Relaxed surfaces of TaCuZn2Ni12 (I4/mmm)

Miller indices refer to the conventional cell with roughly a = 7.1 Å, c = 7.1 Å. A slab's termination, or an adsorbate's site, needn't be the most stable one. Unless it was free, the lattice is the bulk crystal's, which may come from another functional.

A (111) slab (5 Cu, 60 Ni, 5 Ta and 10 Zn atoms, net moment 23.2 μB), relaxed in r2SCAN:
80
Lattice="10.028 0 0 5.014 8.7012 0 0 0 23.1454" pbc="T T F"
Zn 2.52 4.362 7.381
Zn 7.508 4.362 7.381
Ni 2.528 0.017 7.54
Cu 5.014 0.033 7.461
Ni 7.5 0.017 7.54
Ta 10.028 0.017 7.503
Ni 3.733 2.167 7.483
Ni 6.295 2.167 7.483
Ni 5.014 4.41 7.486
Ni 10.028 4.369 7.547
Ni 6.284 6.541 7.549
Ni 13.772 6.541 7.549
Ni 8.787 6.557 7.53
Ni 11.269 6.557 7.53
Ni 8.784 2.213 7.563
Ni 11.272 2.213 7.563
Ni 3.762 0.735 9.527
Ni 6.266 0.735 9.527
Ni 1.246 0.753 9.526
Ni 8.782 0.753 9.526
Ni 2.485 2.939 9.53
Ta 5.014 2.922 9.494
Ni 7.543 2.939 9.53
Ni 3.751 5.11 9.537
Ni 6.277 5.11 9.537
Ni 8.758 5.082 9.494
Ni 11.298 5.082 9.494
Ni 5.014 7.277 9.535
Ni 10.028 7.305 9.497
Cu 10.028 2.94 9.554
Zn 7.536 7.27 9.554
Zn 12.52 7.27 9.554
Ni 10.028 1.484 11.55
Zn 2.507 1.478 11.573
Ni 5.014 1.472 11.596
Zn 7.521 1.478 11.573
Ni 8.769 3.636 11.564
Ni 11.288 3.636 11.564
Ni 3.763 3.662 11.586
Ni 6.265 3.662 11.586
Cu 5.014 5.829 11.573
Ni 7.493 5.829 11.573
Ta 10.028 5.829 11.573
Ni 12.563 5.829 11.573
Ni 6.265 7.995 11.559
Ni 8.769 8.021 11.581
Ni 11.288 8.021 11.581
Ni 13.791 7.995 11.559
Ni 2.529 0.017 13.616
Cu 5.014 0.016 13.591
Ni 7.499 0.017 13.616
Ni 3.768 2.203 13.619
Ni 6.26 2.203 13.619
Ni 8.776 2.221 13.619
Ni 11.28 2.221 13.619
Ni 5.014 4.38 13.61
Zn 7.536 4.387 13.591
Ni 10.028 4.352 13.648
Zn 12.52 4.387 13.591
Ni 6.277 6.547 13.609
Ni 13.779 6.547 13.609
Ta 10.028 0.033 13.652
Ni 8.758 6.575 13.651
Ni 11.298 6.575 13.651
Ni 3.77 0.743 15.582
Ni 6.258 0.743 15.582
Ni 2.486 2.939 15.605
Ta 5.014 2.939 15.642
Ni 7.542 2.939 15.605
Ni 3.744 5.116 15.596
Ni 6.284 5.116 15.596
Ni 8.787 5.1 15.615
Ni 11.269 5.1 15.615
Ni 10.028 7.288 15.598
Ni 1.281 0.788 15.663
Ni 8.747 0.788 15.663
Cu 10.028 2.923 15.685
Ni 5.014 7.247 15.659
Zn 7.508 7.295 15.765
Zn 12.548 7.295 15.765

A (110) slab (3 Cu, 36 Ni, 3 Ta and 6 Zn atoms, net moment 13 μB), relaxed in r2SCAN with the first 16 atoms held:
48
Lattice="6.1468 0 0 -2.0332 5.8008 0 0 0 28.7243" pbc="T T F"
Ni 0 0 12.525
Zn 4.102 1.45 12.494
Ni 2.057 2.9 12.464
Zn 0.012 4.351 12.494
Ni 2.044 0.706 13.743
Ni -0.01 2.162 13.743
Ni 4.123 3.638 13.743
Ni 2.07 5.095 13.743
Cu 0 0 15.001
Ni 4.127 1.433 15.001
Ta 2.057 2.9 15.001
Ni -0.013 4.368 15.001
Ni 2.044 0.706 16.26
Ni -0.01 2.162 16.26
Ni 4.123 3.638 16.26
Ni 2.07 5.095 16.26
Zn 4.129 1.431 7.489
Zn -0.016 4.37 7.489
Ni 0 0 7.554
Ni 2.057 2.9 7.596
Ni 2.091 0.747 8.708
Ni 0.013 2.22 8.708
Ni 4.1 3.58 8.708
Ni 2.023 5.054 8.708
Ta 0 0 9.972
Ni 4.085 1.462 9.996
Cu 2.057 2.9 10.007
Ni 0.028 4.339 9.996
Ni 2.064 0.736 11.247
Ni 0.011 2.191 11.247
Ni 4.102 3.609 11.247
Ni 2.049 5.065 11.247
Ni 0 0 17.489
Zn 4.101 1.451 17.501
Ni 2.057 2.9 17.54
Zn 0.013 4.35 17.501
Ni 2.068 0.746 18.745
Ni 0.02 2.198 18.745
Ni 4.094 3.603 18.745
Ni 2.046 5.055 18.745
Ta 0 0 20.019
Ni 4.09 1.459 20.022
Ni 0.024 4.342 20.022
Cu 2.057 2.9 20.066
Ni 2.081 0.743 21.151
Ni 0.013 2.21 21.151
Ni 4.101 3.591 21.151
Ni 2.032 5.058 21.151

A (101) slab (3 Cu, 36 Ni, 3 Ta and 6 Zn atoms, net moment 13 μB), relaxed in r2SCAN with the first 16 atoms held:
48
Lattice="6.1468 0 0 2.0568 5.7925 0 0 0 28.7427" pbc="T T F"
Zn 2.021 1.427 12.49
Ni 4.079 2.88 12.471
Cu 6.123 4.324 12.49
Ni 8.167 5.767 12.51
Ni 4.066 0.675 13.73
Ni 6.133 2.151 13.732
Ni 1.997 3.606 13.73
Ni 4.079 5.06 13.732
Ni 2 1.412 15.009
Ta 4.066 2.871 15.001
Ni 6.133 4.33 14.993
Zn 8.168 5.768 15.001
Ni 4.054 0.683 16.27
Ni 6.136 2.136 16.271
Ni 2 3.591 16.27
Ni 4.066 5.068 16.271
Cu 2.007 1.417 7.502
Zn 6.162 4.351 7.467
Ni 8.194 5.786 7.541
Ni 4.075 2.877 7.584
Ni 4.028 0.718 8.693
Ni 6.131 2.199 8.689
Ni 2.024 3.555 8.693
Ni 4.124 5.042 8.689
Ni 2.033 1.436 9.974
Zn 4.074 2.877 10.001
Ni 6.118 4.32 9.999
Ta 8.181 5.776 9.961
Ni 4.061 0.701 11.252
Ni 6.122 2.175 11.253
Ni 2.019 3.593 11.252
Ni 4.098 5.041 11.253
Cu 2.013 1.421 17.5
Ni 4.057 2.864 17.537
Zn 6.11 4.314 17.501
Ni 8.168 5.767 17.503
Ni 4.033 0.712 18.741
Ni 6.108 2.157 18.743
Ni 2.02 3.562 18.741
Ni 4.076 5.034 18.743
Ni 2.017 1.424 20.002
Ni 6.096 4.304 20.021
Ta 8.153 5.757 20.031
Zn 4.062 2.868 20.08
Ni 4.022 0.693 21.173
Ni 6.12 2.158 21.175
Ni 1.999 3.558 21.173
Ni 4.081 5.045 21.175

A (001) slab (3 Cu, 36 Ni, 3 Ta and 6 Zn atoms, net moment 13.1 μB), relaxed in r2SCAN with the first 16 atoms held:
48
Lattice="7.0909 0 0 0 7.0909 0 0 0 23.8086" pbc="T T F"
Ni 1.78 0 11.045
Ni 5.311 0 11.045
Ni 0 1.78 11.045
Ni 3.545 1.765 11.006
Ni 1.765 3.545 11.006
Ni 5.326 3.545 11.006
Ni 0 5.311 11.045
Ni 3.545 5.326 11.006
Cu 0 0 12.803
Zn 3.545 0 12.803
Ni 1.751 1.751 12.803
Ni 5.34 1.751 12.803
Zn 0 3.545 12.803
Ta 3.545 3.545 12.803
Ni 1.751 5.34 12.803
Ni 5.34 5.34 12.803
Ni 1.829 0 7.493
Ni 5.262 0 7.493
Ni 0 1.829 7.493
Ni 0 5.262 7.493
Ni 3.545 1.811 7.56
Ni 1.811 3.545 7.56
Ni 5.28 3.545 7.56
Ni 3.545 5.28 7.56
Ta 0 0 9.209
Ni 1.797 1.797 9.224
Ni 5.294 1.797 9.224
Ni 1.797 5.294 9.224
Ni 5.294 5.294 9.224
Zn 3.545 0 9.257
Zn 0 3.545 9.257
Cu 3.545 3.545 9.298
Ni 1.774 0 14.58
Ni 5.316 0 14.58
Ni 0 1.774 14.58
Ni 3.545 1.757 14.593
Ni 1.757 3.545 14.593
Ni 5.334 3.545 14.593
Ni 0 5.316 14.58
Ni 3.545 5.334 14.593
Ni 1.768 1.768 16.238
Ni 5.323 1.768 16.238
Ni 1.768 5.323 16.238
Ni 5.323 5.323 16.238
Ta 0 0 16.324
Cu 3.545 3.545 16.311
Zn 3.545 0 16.44
Zn 0 3.545 16.44
